Relaxed point defects in ErThAl4 (P6/mmm)

Each is one defect in a periodic cell, named by the atoms that it adds and removes. Nearby atoms may have rearranged, and its site needn't be the most stable one. Unless it was free, the lattice is the bulk crystal's, which may come from another functional.

One interstitial H atom (Al12Er3HTh3), relaxed in r2SCAN with the lattice free:
19
Lattice="0 0 7.3545 6.7673 3.9071 0 -6.7673 3.9071 0" pbc="T T T"
Er -0.001 0.01 0.005
Er -2.283 3.964 0.006
Er 2.282 3.964 0.006
Al -0.001 2.646 1.562
Al -2.268 1.337 1.694
Al 2.266 1.337 1.694
Al -4.512 2.646 1.738
Al 4.511 2.646 1.738
Al -0.001 5.264 1.694
Th -0.001 0.098 3.683
H -0.001 2.646 3.683
Th -2.207 3.92 3.683
Th 2.205 3.92 3.683
Al -4.512 2.646 5.627
Al 4.511 2.646 5.627
Al -2.268 1.337 5.671
Al 2.266 1.337 5.671
Al -0.001 5.264 5.671
Al -0.001 2.646 5.804
